Relaxed structures from a DFT study of a 5-layer stack of WSe2 in AbA BaB AcA CaC AcA stacking; sites lettered from the bottom, anions in capitals

They can include metastable forms, forms that only their symmetry keeps from distorting, and reference structures, such as a clean host or a free molecule. Many lattices were held, and may come from another functional.

A free-standing sheet (10 Se and 5 W atoms), relaxed in r2SCAN+rVV10:
15
Lattice="2.8606 -1.6516 0 2.8606 1.6516 0 0 0 44" pbc="T T F"
Se 0 0 7.124
W 1.907 0 8.791
Se 0 0 10.459
Se 1.907 0 13.727
W 0 0 15.395
Se 1.907 0 17.063
Se 0 0 20.338
W 3.814 0 22.005
Se 0 0 23.673
Se 3.814 0 26.934
W 0 0 28.602
Se 3.814 0 30.27
Se 0 0 33.538
W 3.814 0 35.207
Se 0 0 36.874

A free-standing sheet (10 Se and 5 W atoms), relaxed in rev-vdW-DF2:
15
Lattice="2.857 -1.6495 0 2.857 1.6495 0 0 0 44" pbc="T T F"
Se 0 0 7.198
W 1.905 0 8.884
Se 0 0 10.573
Se 1.905 0 13.751
W 0 0 15.44
Se 1.905 0 17.128
Se 0 0 20.315
W 3.809 0 22.002
Se 0 0 23.692
Se 3.809 0 26.87
W 0 0 28.559
Se 3.809 0 30.247
Se 0 0 33.425
W 3.809 0 35.114
Se 0 0 36.8

A free-standing sheet (10 Se and 5 W atoms), relaxed in optB86b-vdW:
15
Lattice="2.855 -1.6483 0 2.855 1.6483 0 0 0 44" pbc="T T F"
Se 0 0 7.174
W 1.903 0 8.86
Se 0 0 10.55
Se 1.903 0 13.738
W 0 0 15.427
Se 1.903 0 17.116
Se 0 0 20.315
W 3.807 0 22.003
Se 0 0 23.693
Se 3.807 0 26.882
W 0 0 28.571
Se 3.807 0 30.26
Se 0 0 33.449
W 3.807 0 35.138
Se 0 0 36.825

A free-standing sheet (10 Se and 5 W atoms), relaxed in LDA:
15
Lattice="2.8167 -1.6262 0 2.8167 1.6262 0 0 0 44" pbc="T T F"
Se 0 0 7.485
W 1.878 0 9.156
Se 0 0 10.829
Se 1.878 0 13.896
W 0 0 15.57
Se 1.878 0 17.243
Se 0 0 20.334
W 3.756 0 22.006
Se 0 0 23.68
Se 3.756 0 26.753
W 0 0 28.427
Se 3.756 0 30.1
Se 0 0 33.167
W 3.756 0 34.841
Se 0 0 36.511
